Relaxed structures from a DFT study of Pd on Pt's site beside a vacancy of Se in free-standing monolayer 1T-PtSe2

They can include metastable forms and reference structures, such as a clean host or a free molecule. Learned potentials proposed many of the starting structures, and made any amorphous part.

A slab (PdPt24Se49, charge +2), relaxed in r2SCAN+rVV10:
74
Lattice="18.4222 0 0 -9.2111 15.9541 0 0 0 19" pbc="T T F"
Se 1.835 1.067 8.185
Se 5.519 1.058 8.178
Se 9.21 1.056 8.188
Se 12.902 1.058 8.178
Se 16.586 1.067 8.185
Se 7.361 4.247 8.169
Se 11.06 4.247 8.169
Se -0.001 4.25 8.168
Se 3.673 4.252 8.205
Se 14.748 4.252 8.205
Se -1.837 7.449 8.172
Se 1.836 7.449 8.172
Se 5.517 7.446 8.168
Se 9.21 7.446 8.156
Se 12.903 7.446 8.168
Se -3.679 10.642 8.188
Se -0.001 10.64 8.2
Se 3.677 10.642 8.188
Se 7.367 10.649 8.17
Se 11.054 10.649 8.17
Se -5.523 13.832 8.178
Se -1.842 13.827 8.202
Se 1.84 13.827 8.202
Se 5.522 13.832 8.178
Se 9.21 13.847 8.22
Pt 1.843 3.191 9.444
Pt 16.577 3.191 9.444
Pd -0.001 0.005 9.48
Pt 3.681 -0.001 9.506
Pt 7.364 0.003 9.515
Pt 11.057 0.003 9.515
Pt 14.739 -0.001 9.506
Pt 5.516 3.201 9.495
Pt 9.21 3.189 9.501
Pt 12.905 3.201 9.495
Pt -0.001 6.381 9.495
Pt 3.686 6.373 9.493
Pt 7.367 6.382 9.486
Pt 11.054 6.382 9.486
Pt 14.734 6.373 9.493
Pt -5.526 9.577 9.501
Pt -1.843 9.571 9.513
Pt 1.841 9.571 9.513
Pt 5.524 9.577 9.501
Pt 9.21 9.575 9.486
Pt -3.687 12.766 9.516
Pt -0.001 12.765 9.526
Pt 3.686 12.766 9.516
Pt 7.379 12.766 9.499
Pt 11.042 12.766 9.499
Se 3.634 2.135 10.813
Se 7.353 2.145 10.818
Se 11.068 2.145 10.818
Se 14.787 2.135 10.813
Se -1.823 5.274 10.806
Se 1.822 5.274 10.806
Se 5.534 5.325 10.834
Se 9.21 5.328 10.813
Se 12.886 5.325 10.834
Se -3.693 8.491 10.817
Se -0.001 8.498 10.836
Se 3.691 8.491 10.817
Se 7.376 8.505 10.812
Se 11.045 8.505 10.812
Se -5.548 11.706 10.82
Se -1.851 11.695 10.844
Se 1.849 11.695 10.844
Se 5.546 11.705 10.82
Se 9.21 11.688 10.839
Se -7.393 14.924 10.819
Se -3.694 14.896 10.842
Se -0.001 14.903 10.843
Se 3.692 14.896 10.842
Se 7.391 14.924 10.819

A slab (PdPt24Se49), relaxed in r2SCAN+rVV10:
74
Lattice="18.4222 0 0 -9.2111 15.9541 0 0 0 19" pbc="T T F"
Se 0 4.239 8.129
Se 1.822 1.071 8.153
Se 5.519 1.069 8.182
Se 9.211 1.072 8.203
Se 12.903 1.069 8.184
Se 16.599 1.071 8.154
Se 3.682 4.253 8.183
Se 7.369 4.255 8.218
Se 11.054 4.255 8.22
Se 14.741 4.252 8.187
Se -1.847 7.442 8.174
Se 1.846 7.443 8.173
Se 5.53 7.447 8.213
Se 9.212 7.445 8.23
Se 12.892 7.446 8.215
Se -3.692 10.635 8.198
Se -0.001 10.637 8.19
Se 3.692 10.636 8.198
Se 7.37 10.638 8.214
Se 11.052 10.637 8.214
Se -5.533 13.83 8.181
Se -1.845 13.831 8.193
Se 1.844 13.831 8.194
Se 5.532 13.83 8.182
Se 9.211 13.818 8.168
Pt -1.797 3.165 9.431
Pt 1.797 3.166 9.43
Pt 3.665 0.008 9.488
Pt 7.36 0.005 9.515
Pt 11.061 0.004 9.516
Pt 14.756 0.007 9.49
Pd 0 0.061 9.467
Pt 5.493 3.19 9.517
Pt 9.211 3.188 9.543
Pt 12.929 3.19 9.519
Pt -3.667 6.357 9.513
Pt 0 6.366 9.474
Pt 3.667 6.358 9.511
Pt 7.363 6.379 9.547
Pt 11.06 6.379 9.549
Pt -5.525 9.577 9.539
Pt -1.843 9.567 9.509
Pt 1.842 9.568 9.509
Pt 5.525 9.577 9.538
Pt 9.211 9.581 9.545
Pt -7.385 12.794 9.514
Pt -3.692 12.769 9.513
Pt -0.001 12.765 9.514
Pt 3.691 12.769 9.514
Pt 7.384 12.794 9.514
Se 3.605 2.125 10.815
Se 7.344 2.129 10.842
Se 11.077 2.129 10.843
Se 14.818 2.124 10.817
Se -1.798 5.258 10.808
Se 1.799 5.259 10.806
Se -3.673 8.491 10.837
Se 0 8.489 10.821
Se 3.673 8.491 10.836
Se -5.539 11.72 10.841
Se -1.846 11.698 10.835
Se 1.845 11.698 10.835
Se 5.538 11.72 10.841
Se -7.395 14.945 10.827
Se -3.704 14.9 10.829
Se -0.001 14.896 10.836
Se 3.702 14.9 10.83
Se 7.395 14.944 10.828
Se 5.504 5.31 10.855
Se 9.211 5.317 10.871
Se 12.917 5.309 10.857
Se 7.366 8.513 10.867
Se 11.056 8.513 10.867
Se 9.211 11.725 10.851

A slab (PdPt24Se49, net moment 2 μB), relaxed in r2SCAN+rVV10:
74
Lattice="18.4222 0 0 -9.2111 15.9541 0 0 0 19" pbc="T T F"
Se 9.209 13.689 8.118
Se 1.809 1.081 8.221
Se 5.512 1.07 8.21
Se 9.21 1.069 8.222
Se 12.907 1.07 8.212
Se 16.604 1.085 8.216
Se 7.37 4.246 8.231
Se 11.056 4.246 8.234
Se -0.003 4.255 8.198
Se 3.706 4.28 8.201
Se 14.734 4.266 8.223
Se -1.846 7.449 8.205
Se 1.843 7.449 8.203
Se 5.529 7.437 8.217
Se 9.213 7.429 8.223
Se 12.896 7.435 8.222
Se -3.69 10.635 8.213
Se -0.001 10.642 8.211
Se 3.689 10.635 8.212
Se 7.366 10.617 8.205
Se 11.057 10.618 8.207
Se -5.532 13.831 8.199
Se -1.846 13.834 8.213
Se 1.843 13.834 8.212
Se 5.529 13.832 8.199
Pd -0.005 0.022 9.517
Pt 3.665 0.002 9.523
Pt 7.358 0.005 9.537
Pt 11.061 0.004 9.538
Pt 14.755 0.001 9.524
Pt -1.822 3.202 9.485
Pt 1.814 3.199 9.488
Pt 5.498 3.195 9.539
Pt 12.924 3.194 9.544
Pt -3.677 6.373 9.539
Pt 0 6.385 9.521
Pt 3.678 6.375 9.533
Pt -5.525 9.571 9.544
Pt -1.843 9.575 9.534
Pt 1.842 9.575 9.533
Pt 5.524 9.571 9.542
Pt 9.211 9.565 9.535
Pt -3.692 12.768 9.53
Pt -0.001 12.769 9.535
Pt 3.69 12.768 9.529
Pt 7.379 12.757 9.509
Pt 11.04 12.76 9.509
Pt 9.211 3.184 9.559
Pt 7.365 6.374 9.55
Pt 11.057 6.374 9.554
Se 3.616 2.129 10.841
Se 1.817 5.291 10.844
Se 9.209 11.697 10.846
Se -7.404 14.902 10.825
Se 7.398 14.898 10.827
Se 7.346 2.13 10.863
Se 11.075 2.129 10.865
Se 14.805 2.123 10.851
Se -1.811 5.29 10.85
Se 5.514 5.319 10.875
Se 9.21 5.317 10.88
Se 12.907 5.317 10.882
Se -3.675 8.499 10.862
Se 0 8.511 10.856
Se 3.674 8.499 10.86
Se 7.367 8.507 10.865
Se 11.054 8.507 10.868
Se -5.538 11.713 10.853
Se -1.847 11.704 10.856
Se 1.845 11.703 10.856
Se 5.535 11.712 10.854
Se -3.699 14.893 10.854
Se -0.001 14.898 10.858
Se 3.697 14.892 10.855

A slab (PdPt24Se49, charge +1, net moment 1 μB), relaxed in r2SCAN+rVV10:
74
Lattice="18.4222 0 0 -9.2111 15.9541 0 0 0 19" pbc="T T F"
Se 1.829 1.07 8.171
Se 5.519 1.064 8.181
Se 9.211 1.064 8.196
Se 12.902 1.064 8.183
Se 16.591 1.07 8.172
Se -0.001 4.244 8.152
Se 3.673 4.25 8.2
Se 14.749 4.25 8.201
Se 7.363 4.252 8.195
Se 11.059 4.252 8.196
Se -1.84 7.445 8.177
Se 1.839 7.445 8.176
Se 5.522 7.445 8.193
Se 9.211 7.446 8.194
Se 12.9 7.445 8.194
Se -3.684 10.639 8.194
Se 0 10.639 8.197
Se 3.684 10.64 8.193
Se 7.368 10.644 8.192
Se 11.054 10.644 8.192
Se -5.527 13.833 8.181
Se -1.843 13.83 8.199
Se 1.842 13.83 8.2
Se 5.526 13.834 8.182
Se 9.211 13.832 8.189
Pt -1.824 3.178 9.445
Pt 1.823 3.178 9.444
Pd 0 0.035 9.479
Pt 3.674 0.004 9.499
Pt 7.363 0.004 9.516
Pt 11.059 0.004 9.517
Pt 14.748 0.004 9.501
Pt 5.505 3.196 9.507
Pt 9.211 3.189 9.522
Pt 12.917 3.196 9.508
Pt -3.677 6.365 9.506
Pt 0 6.372 9.49
Pt 3.676 6.365 9.505
Pt 7.365 6.382 9.518
Pt 11.057 6.381 9.519
Pt -5.525 9.577 9.521
Pt -1.842 9.569 9.514
Pt 1.842 9.569 9.513
Pt 5.524 9.577 9.52
Pt 9.211 9.578 9.516
Pt -3.689 12.768 9.516
Pt 0 12.765 9.523
Pt 3.688 12.768 9.516
Pt 7.382 12.782 9.505
Pt 11.04 12.782 9.504
Se 3.622 2.129 10.82
Se 7.349 2.139 10.83
Se 11.073 2.139 10.831
Se 14.8 2.129 10.821
Se -1.811 5.267 10.815
Se 1.811 5.267 10.814
Se 5.52 5.318 10.847
Se 9.211 5.323 10.842
Se 12.901 5.318 10.848
Se -3.683 8.491 10.828
Se 0 8.494 10.831
Se 3.683 8.491 10.827
Se 7.371 8.51 10.84
Se 11.05 8.51 10.841
Se -5.545 11.714 10.83
Se -1.849 11.697 10.841
Se 1.848 11.697 10.841
Se 5.544 11.713 10.83
Se 9.211 11.707 10.843
Se -7.393 14.932 10.826
Se -3.698 14.898 10.837
Se -0.001 14.9 10.841
Se 3.698 14.898 10.838
Se 7.393 14.932 10.827

A slab (PdPt24Se49, charge +1, net moment 3 μB), relaxed in r2SCAN+rVV10:
74
Lattice="18.4222 0 0 -9.2111 15.9541 0 0 0 19" pbc="T T F"
Se 9.21 13.686 8.114
Se 1.807 1.101 8.186
Se 5.505 1.071 8.196
Se 9.211 1.069 8.216
Se 12.917 1.072 8.198
Se 16.613 1.101 8.185
Se 0 4.275 8.186
Se 3.703 4.284 8.196
Se 7.373 4.253 8.228
Se 11.054 4.252 8.231
Se 14.731 4.277 8.21
Se 5.53 7.445 8.228
Se 9.212 7.44 8.237
Se 12.894 7.444 8.23
Se -1.844 7.46 8.21
Se 1.843 7.46 8.209
Se -3.694 10.636 8.218
Se -0.001 10.647 8.212
Se 3.693 10.636 8.218
Se 7.368 10.622 8.226
Se 11.053 10.621 8.226
Se -5.549 13.831 8.193
Se -1.853 13.834 8.205
Se 1.853 13.835 8.205
Se 5.547 13.832 8.193
Pd -0.001 0.014 9.48
Pt 3.647 0.003 9.505
Pt 7.351 0.005 9.527
Pt 11.072 0.005 9.528
Pt 14.776 0.003 9.507
Pt -1.812 3.209 9.472
Pt 1.811 3.208 9.471
Pt 5.497 3.195 9.526
Pt 12.927 3.194 9.532
Pt -3.677 6.374 9.539
Pt 0 6.393 9.525
Pt 3.678 6.375 9.535
Pt -1.842 9.581 9.543
Pt 1.841 9.58 9.543
Pt -3.701 12.769 9.53
Pt 0 12.775 9.531
Pt 3.701 12.769 9.531
Pt 7.386 12.762 9.532
Pt 11.034 12.762 9.531
Pt 9.212 3.184 9.556
Pt 7.366 6.375 9.558
Pt 11.057 6.375 9.56
Pt -5.523 9.57 9.561
Pt 5.522 9.57 9.561
Pt 9.211 9.566 9.562
Se 3.61 2.127 10.828
Se 14.815 2.124 10.834
Se -1.812 5.286 10.845
Se 1.815 5.285 10.84
Se -7.415 14.903 10.833
Se -3.713 14.897 10.848
Se 3.714 14.896 10.849
Se 7.413 14.903 10.835
Se 7.342 2.127 10.856
Se 11.082 2.126 10.858
Se 5.514 5.31 10.873
Se 9.211 5.31 10.883
Se 12.908 5.31 10.878
Se -3.671 8.493 10.872
Se 0 8.514 10.868
Se 3.67 8.492 10.872
Se 7.366 8.5 10.886
Se 11.056 8.5 10.886
Se -5.537 11.708 10.869
Se -1.847 11.71 10.86
Se 1.847 11.709 10.86
Se 5.536 11.708 10.871
Se 9.21 11.692 10.881
Se 0.001 14.904 10.851

A slab (PdPt24Se49, charge +1, net moment 1 μB), relaxed in HSE06:
74
Lattice="18.4601 0 0 -9.23 15.9869 0 0 0 19" pbc="T T F"
Se 1.84 1.075 8.193
Se 5.538 1.066 8.201
Se 9.23 1.063 8.216
Se 12.922 1.066 8.201
Se 16.621 1.075 8.193
Se 0 4.251 8.174
Se 3.681 4.256 8.228
Se 7.38 4.259 8.212
Se 11.08 4.259 8.212
Se 14.779 4.256 8.228
Se -1.845 7.456 8.202
Se 1.845 7.456 8.202
Se 5.533 7.456 8.211
Se 9.23 7.456 8.206
Se 12.927 7.456 8.211
Se -3.69 10.658 8.213
Se 0 10.657 8.22
Se 3.69 10.657 8.213
Se 7.381 10.656 8.205
Se 11.079 10.656 8.205
Se 9.23 13.829 8.184
Se -5.535 13.859 8.199
Se -1.845 13.856 8.22
Se 1.845 13.856 8.22
Se 5.535 13.859 8.199
Pt 1.847 3.189 9.442
Pt 16.613 3.189 9.442
Pd 0 0.033 9.474
Pt 3.686 0.001 9.495
Pt 7.38 0 9.516
Pt 11.08 0 9.516
Pt 14.774 0.001 9.495
Pt 5.527 3.201 9.506
Pt 9.23 3.194 9.518
Pt 12.933 3.201 9.506
Pt 0 6.382 9.494
Pt 3.689 6.381 9.508
Pt 7.383 6.394 9.513
Pt 11.077 6.394 9.513
Pt 14.771 6.381 9.508
Pt -5.536 9.593 9.516
Pt -1.846 9.586 9.514
Pt 1.846 9.586 9.514
Pt 5.536 9.593 9.516
Pt 9.23 9.593 9.507
Pt -3.695 12.79 9.513
Pt 0 12.788 9.522
Pt 3.695 12.79 9.513
Pt 7.395 12.798 9.494
Pt 11.066 12.798 9.494
Se 3.639 2.133 10.791
Se 7.368 2.141 10.806
Se 11.092 2.141 10.806
Se 14.821 2.133 10.791
Se -1.82 5.278 10.795
Se 1.82 5.278 10.795
Se 5.539 5.33 10.826
Se 9.23 5.333 10.816
Se 12.921 5.33 10.826
Se -3.692 8.507 10.807
Se 0 8.508 10.812
Se 3.692 8.507 10.807
Se 7.388 8.525 10.813
Se 11.072 8.525 10.813
Se -5.554 11.732 10.805
Se -1.852 11.718 10.818
Se 1.852 11.718 10.818
Se 5.554 11.732 10.805
Se 9.23 11.725 10.808
Se -3.705 14.924 10.813
Se 0 14.926 10.82
Se 3.705 14.924 10.813
Se -7.411 14.952 10.786
Se 7.411 14.952 10.786

A slab (PdPt24Se49, net moment 2 μB), relaxed in HSE06:
74
Lattice="18.4601 0 0 -9.23 15.9869 0 0 0 19" pbc="T T F"
Se 9.225 13.713 8.131
Se 1.803 1.085 8.25
Se 5.53 1.074 8.22
Se 9.232 1.073 8.238
Se 12.927 1.076 8.235
Se 16.62 1.092 8.232
Se -0.013 4.261 8.221
Se 3.776 4.323 8.162
Se 7.402 4.261 8.236
Se 9.242 7.447 8.234
Se 12.929 7.449 8.244
Se -1.853 7.464 8.226
Se 1.846 7.465 8.216
Se 5.552 7.465 8.224
Se 7.385 10.639 8.217
Se 11.085 10.636 8.222
Se -3.696 10.657 8.231
Se -0.004 10.664 8.227
Se 3.697 10.659 8.226
Se -5.543 13.858 8.213
Se -1.851 13.863 8.228
Se 1.845 13.865 8.23
Se 5.539 13.861 8.218
Se 11.09 4.259 8.252
Se 14.783 4.261 8.271
Pt 3.674 0.007 9.512
Pt 7.374 0.007 9.528
Pt 11.081 0.004 9.537
Pt 14.78 0 9.524
Pd 18.447 0.014 9.508
Pt -1.848 3.212 9.484
Pt 1.822 3.208 9.484
Pt 5.527 3.208 9.516
Pt -3.685 6.388 9.545
Pt 0.004 6.397 9.516
Pt 3.698 6.398 9.513
Pt 7.388 6.393 9.535
Pt -5.533 9.592 9.542
Pt -1.846 9.596 9.531
Pt 1.846 9.596 9.523
Pt 5.539 9.594 9.533
Pt 9.233 9.585 9.526
Pt -3.699 12.797 9.524
Pt -0.002 12.796 9.529
Pt 3.695 12.794 9.524
Pt 7.39 12.778 9.503
Pt 11.064 12.782 9.499
Pt 9.235 3.193 9.552
Pt 12.943 3.201 9.55
Pt 11.083 6.39 9.551
Se 3.642 2.15 10.79
Se 7.367 2.136 10.832
Se 11.097 2.133 10.843
Se 14.826 2.122 10.838
Se -1.81 5.302 10.832
Se 1.842 5.308 10.798
Se 5.533 5.335 10.829
Se 9.231 5.331 10.85
Se -3.682 8.518 10.837
Se 0.005 8.53 10.829
Se 3.684 8.523 10.829
Se 7.385 8.527 10.833
Se 11.076 8.527 10.842
Se -5.549 11.737 10.824
Se -1.85 11.729 10.829
Se 1.848 11.727 10.826
Se 5.543 11.737 10.828
Se 9.228 11.719 10.817
Se -7.42 14.933 10.784
Se -3.705 14.927 10.823
Se -0.003 14.927 10.831
Se 3.7 14.919 10.833
Se 7.407 14.922 10.801
Se 12.929 5.331 10.869

A slab (PdPt24Se49), relaxed in HSE06:
74
Lattice="18.4601 0 0 -9.23 15.9869 0 0 0 19" pbc="T T F"
Se 1.828 1.078 8.177
Se 5.533 1.073 8.203
Se 9.229 1.073 8.221
Se 12.926 1.073 8.202
Se 16.631 1.078 8.176
Se 0 4.254 8.156
Se 3.689 4.262 8.21
Se 7.382 4.262 8.237
Se 11.077 4.262 8.237
Se 14.771 4.261 8.21
Se -1.851 7.458 8.197
Se 1.85 7.458 8.198
Se 5.54 7.457 8.231
Se 9.23 7.454 8.243
Se 12.919 7.457 8.231
Se 7.382 10.65 8.224
Se -3.699 10.656 8.215
Se -0.001 10.659 8.209
Se 3.698 10.656 8.215
Se 11.077 10.65 8.224
Se 9.23 13.803 8.155
Se -5.543 13.858 8.198
Se -1.849 13.86 8.212
Se 1.848 13.86 8.211
Se 5.542 13.857 8.197
Pt -1.814 3.182 9.434
Pt 1.813 3.182 9.435
Pt 3.673 0.006 9.486
Pt 7.375 0.004 9.513
Pt 11.084 0.004 9.513
Pt 14.786 0.006 9.485
Pd 0 0.051 9.462
Pt 5.51 3.197 9.518
Pt 9.23 3.193 9.539
Pt 12.95 3.197 9.517
Pt -3.679 6.375 9.514
Pt 0 6.381 9.48
Pt 3.678 6.375 9.514
Pt 7.379 6.391 9.543
Pt 11.08 6.391 9.543
Pt -5.536 9.594 9.532
Pt -1.847 9.588 9.508
Pt 1.845 9.588 9.508
Pt 5.535 9.594 9.532
Pt 9.229 9.595 9.534
Pt -3.699 12.794 9.508
Pt -0.001 12.791 9.511
Pt 3.698 12.794 9.508
Pt 7.397 12.808 9.5
Pt 11.062 12.808 9.501
Se 3.618 2.127 10.793
Se 7.361 2.133 10.818
Se 11.098 2.133 10.818
Se 14.841 2.127 10.792
Se -1.807 5.277 10.79
Se 1.806 5.277 10.791
Se 5.52 5.323 10.836
Se 9.23 5.328 10.845
Se 12.939 5.322 10.835
Se -3.682 8.51 10.814
Se -0.001 8.51 10.801
Se 3.68 8.51 10.815
Se 7.382 8.529 10.838
Se 11.077 8.529 10.838
Se -5.549 11.74 10.813
Se -1.85 11.722 10.809
Se 1.849 11.722 10.809
Se 5.548 11.74 10.813
Se 9.229 11.741 10.815
Se -3.711 14.928 10.804
Se 0 14.925 10.812
Se 3.71 14.928 10.804
Se -7.413 14.961 10.789
Se 7.412 14.961 10.788

A slab (PdPt24Se49, charge +2), relaxed in HSE06:
74
Lattice="18.4601 0 0 -9.23 15.9869 0 0 0 19" pbc="T T F"
Se 1.845 1.07 8.205
Se 5.536 1.058 8.202
Se 9.23 1.055 8.213
Se 12.924 1.058 8.201
Se 16.617 1.07 8.204
Se 0.001 4.259 8.187
Se 3.688 4.264 8.226
Se 7.38 4.257 8.189
Se 11.079 4.257 8.189
Se 14.773 4.264 8.226
Se -1.842 7.466 8.196
Se 1.842 7.467 8.196
Se 5.533 7.463 8.189
Se 9.23 7.462 8.173
Se 12.928 7.463 8.189
Se -3.684 10.664 8.212
Se 0 10.661 8.227
Se 3.685 10.664 8.212
Se 7.383 10.667 8.192
Se 11.077 10.667 8.192
Se -5.532 13.855 8.204
Se -1.844 13.854 8.229
Se 1.845 13.854 8.229
Se 5.532 13.855 8.202
Se 9.23 13.871 8.252
Pt 1.863 3.205 9.439
Pt 16.598 3.205 9.437
Pt 7.382 0.001 9.52
Pt 11.079 0.001 9.519
Pt 5.538 3.208 9.495
Pt 9.23 3.195 9.501
Pt 12.922 3.208 9.494
Pt 0 6.394 9.493
Pt 3.701 6.394 9.493
Pt 7.387 6.396 9.485
Pt 11.074 6.396 9.485
Pt 14.759 6.394 9.493
Pt -5.537 9.595 9.503
Pt -1.846 9.591 9.517
Pt 1.846 9.591 9.517
Pt 5.537 9.595 9.502
Pt 9.23 9.589 9.487
Pt -3.692 12.789 9.521
Pt 0 12.79 9.532
Pt 3.693 12.789 9.52
Pt 7.391 12.781 9.502
Pt 11.069 12.782 9.503
Pt -5.537 15.985 9.505
Pt 5.538 15.985 9.503
Pd 9.231 15.982 9.473
Se 3.648 2.144 10.783
Se 7.372 2.15 10.799
Se 11.088 2.15 10.799
Se 14.813 2.144 10.781
Se -1.833 5.286 10.776
Se 1.834 5.286 10.776
Se 5.552 5.339 10.812
Se 9.23 5.339 10.791
Se 12.908 5.338 10.811
Se -3.702 8.509 10.798
Se 0 8.512 10.817
Se 3.702 8.509 10.798
Se 7.393 8.521 10.791
Se 11.067 8.521 10.792
Se -5.557 11.725 10.803
Se -1.853 11.718 10.827
Se 1.854 11.718 10.827
Se 5.557 11.725 10.803
Se 9.23 11.702 10.82
Se -3.701 14.925 10.824
Se 0 14.932 10.826
Se 3.702 14.925 10.823
Se -7.414 14.952 10.784
Se 7.415 14.952 10.783

A slab (PdPt24Se49, charge -1, net moment 1 μB), relaxed in r2SCAN+rVV10:
74
Lattice="18.4222 0 0 -9.2111 15.9541 0 0 0 19" pbc="T T F"
Se 3.771 4.313 8.13
Se 9.201 13.697 8.116
Se 1.795 1.081 8.198
Se 5.51 1.073 8.194
Se 9.208 1.074 8.212
Se 12.902 1.07 8.201
Se 16.598 1.075 8.189
Se -0.004 4.235 8.177
Se 7.384 4.253 8.227
Se 11.05 4.252 8.234
Se 14.709 4.267 8.185
Se -1.851 7.44 8.192
Se 1.846 7.443 8.185
Se 5.541 7.447 8.215
Se 9.217 7.437 8.238
Se 12.889 7.443 8.228
Se -3.699 10.631 8.208
Se -0.005 10.636 8.191
Se 3.694 10.63 8.205
Se 7.371 10.622 8.217
Se 11.056 10.621 8.222
Se -5.544 13.828 8.193
Se -1.853 13.832 8.194
Se 1.841 13.831 8.194
Se 5.531 13.824 8.194
Pd -0.019 0.034 9.49
Pt 3.656 0.009 9.502
Pt 7.354 0.004 9.52
Pt 11.058 0.001 9.524
Pt 14.753 0 9.508
Pt -1.811 3.176 9.463
Pt 1.793 3.183 9.469
Pt 5.499 3.194 9.522
Pt 12.924 3.186 9.538
Pt -3.67 6.36 9.532
Pt 0.002 6.371 9.496
Pt 3.679 6.373 9.515
Pt -1.845 9.569 9.518
Pt 1.84 9.569 9.515
Pt 5.525 9.572 9.545
Pt -3.697 12.769 9.519
Pt -0.005 12.766 9.514
Pt 3.686 12.765 9.519
Pt 7.374 12.767 9.519
Pt 11.033 12.777 9.518
Pt 9.212 3.184 9.559
Pt 7.367 6.376 9.554
Pt 11.06 6.374 9.563
Pt -5.525 9.572 9.553
Pt 9.212 9.571 9.552
Se 3.612 2.137 10.811
Se 14.807 2.116 10.834
Se -1.803 5.269 10.827
Se 1.822 5.279 10.809
Se 0 8.503 10.834
Se -1.847 11.701 10.838
Se 1.837 11.7 10.838
Se -7.408 14.925 10.822
Se -3.703 14.897 10.836
Se -0.006 14.891 10.84
Se 3.69 14.89 10.841
Se 7.389 14.912 10.828
Se 7.344 2.12 10.858
Se 11.075 2.116 10.865
Se 5.507 5.313 10.856
Se 9.211 5.311 10.884
Se 12.917 5.306 10.873
Se -3.666 8.495 10.859
Se 3.663 8.498 10.855
Se 7.362 8.51 10.873
Se 11.057 8.509 10.881
Se -5.533 11.718 10.857
Se 5.523 11.717 10.859
Se 9.206 11.712 10.854

A slab (PdPt24Se49, charge -1, net moment 3 μB), relaxed in r2SCAN+rVV10:
74
Lattice="18.4222 0 0 -9.2111 15.9541 0 0 0 19" pbc="T T F"
Se 3.81 4.327 8.126
Se 14.609 4.328 8.126
Se 9.211 13.694 8.135
Se 1.813 1.08 8.243
Se 5.52 1.07 8.206
Se 9.21 1.076 8.213
Se 12.901 1.071 8.205
Se 16.61 1.08 8.24
Se 0.001 4.213 8.237
Se 7.383 4.261 8.217
Se 11.038 4.261 8.218
Se -1.847 7.438 8.201
Se 1.846 7.439 8.201
Se 9.211 7.448 8.223
Se 5.539 7.456 8.216
Se 12.882 7.457 8.217
Se -3.695 10.632 8.212
Se -0.001 10.634 8.198
Se 3.694 10.632 8.212
Se 7.368 10.627 8.22
Se 11.054 10.628 8.221
Se -5.535 13.828 8.208
Se -1.847 13.829 8.201
Se 1.845 13.829 8.2
Se 5.533 13.828 8.207
Pd 0 0.002 9.523
Pt 3.676 0.004 9.529
Pt 7.363 0.002 9.528
Pt 11.058 0.002 9.527
Pt 14.746 0.004 9.526
Pt -1.84 3.185 9.505
Pt 1.838 3.183 9.511
Pt 5.523 3.199 9.524
Pt 12.898 3.199 9.525
Pt 0 6.368 9.518
Pt 3.69 6.376 9.521
Pt 7.37 6.383 9.545
Pt 11.052 6.384 9.546
Pt 14.732 6.376 9.522
Pt -1.842 9.568 9.525
Pt 1.841 9.568 9.525
Pt 9.211 9.574 9.548
Pt -3.688 12.766 9.529
Pt -0.001 12.764 9.522
Pt 3.687 12.766 9.528
Pt 7.377 12.765 9.526
Pt 11.044 12.766 9.528
Pt 9.21 3.189 9.552
Pt -5.526 9.577 9.552
Pt 5.525 9.576 9.551
Se 3.655 2.139 10.83
Se 14.768 2.138 10.828
Se -1.838 5.282 10.822
Se 1.837 5.284 10.823
Se -0.001 8.507 10.846
Se -1.841 11.699 10.847
Se 1.84 11.699 10.847
Se -7.386 14.907 10.843
Se 0 14.889 10.847
Se 7.383 14.907 10.842
Se 7.351 2.118 10.866
Se 11.07 2.118 10.866
Se 5.524 5.317 10.86
Se 9.211 5.317 10.874
Se 12.899 5.317 10.86
Se -3.669 8.501 10.864
Se 3.668 8.5 10.863
Se 7.366 8.511 10.873
Se 11.055 8.512 10.874
Se -5.527 11.721 10.868
Se 5.527 11.72 10.867
Se 9.21 11.706 10.864
Se -3.683 14.889 10.854
Se 3.683 14.889 10.852

A slab (PdPt24Se49, charge -1, net moment 3 μB), relaxed in HSE06:
74
Lattice="18.4601 0 0 -9.23 15.9869 0 0 0 19" pbc="T T F"
Se 3.828 4.342 8.147
Se 14.631 4.342 8.146
Se 5.534 1.073 8.229
Se 9.23 1.078 8.234
Se 12.926 1.073 8.228
Se 7.402 4.271 8.239
Se 11.058 4.271 8.24
Se -1.852 7.454 8.226
Se 1.852 7.455 8.226
Se 5.555 7.474 8.239
Se 9.23 7.462 8.243
Se 12.906 7.474 8.239
Se 7.383 10.643 8.241
Se 11.077 10.643 8.241
Se -3.702 10.653 8.234
Se 0 10.654 8.222
Se 3.702 10.653 8.234
Se 9.23 13.706 8.154
Se -5.545 13.853 8.231
Se -1.85 13.857 8.223
Se 1.85 13.857 8.223
Se 5.545 13.853 8.23
Se 1.816 1.079 8.274
Se 16.645 1.078 8.272
Se 0.001 4.225 8.268
Pt 3.685 0.003 9.531
Pt 7.38 0.001 9.528
Pt 11.08 0.001 9.528
Pt 14.775 0.003 9.53
Pt 1.855 3.198 9.511
Pt 5.543 3.207 9.525
Pt 12.917 3.206 9.525
Pt 16.605 3.198 9.509
Pt 0 6.383 9.524
Pt 3.703 6.395 9.523
Pt 7.387 6.397 9.546
Pt 11.073 6.397 9.547
Pt 14.757 6.395 9.523
Pt -1.845 9.588 9.526
Pt 1.846 9.588 9.527
Pt 9.23 9.59 9.548
Pt -3.694 12.791 9.529
Pt 0 12.789 9.522
Pt 3.694 12.791 9.529
Pt 7.391 12.782 9.527
Pt 11.069 12.783 9.527
Pd 9.23 15.978 9.53
Pt 9.23 3.195 9.553
Pt -5.537 9.596 9.553
Pt 5.537 9.596 9.553
Se 3.674 2.144 10.807
Se 7.372 2.121 10.845
Se 11.088 2.121 10.845
Se 14.787 2.144 10.806
Se -1.848 5.303 10.801
Se 1.849 5.304 10.803
Se 5.539 5.33 10.84
Se 12.922 5.33 10.84
Se -3.678 8.522 10.844
Se 0 8.529 10.828
Se 3.678 8.522 10.844
Se -5.535 11.741 10.847
Se -1.843 11.724 10.826
Se 1.843 11.724 10.826
Se 5.536 11.741 10.847
Se 9.23 11.724 10.843
Se -7.397 14.928 10.819
Se -3.687 14.918 10.833
Se 0 14.919 10.826
Se 3.687 14.918 10.832
Se 7.396 14.927 10.819
Se 9.23 5.328 10.854
Se 7.383 8.528 10.854
Se 11.077 8.528 10.854
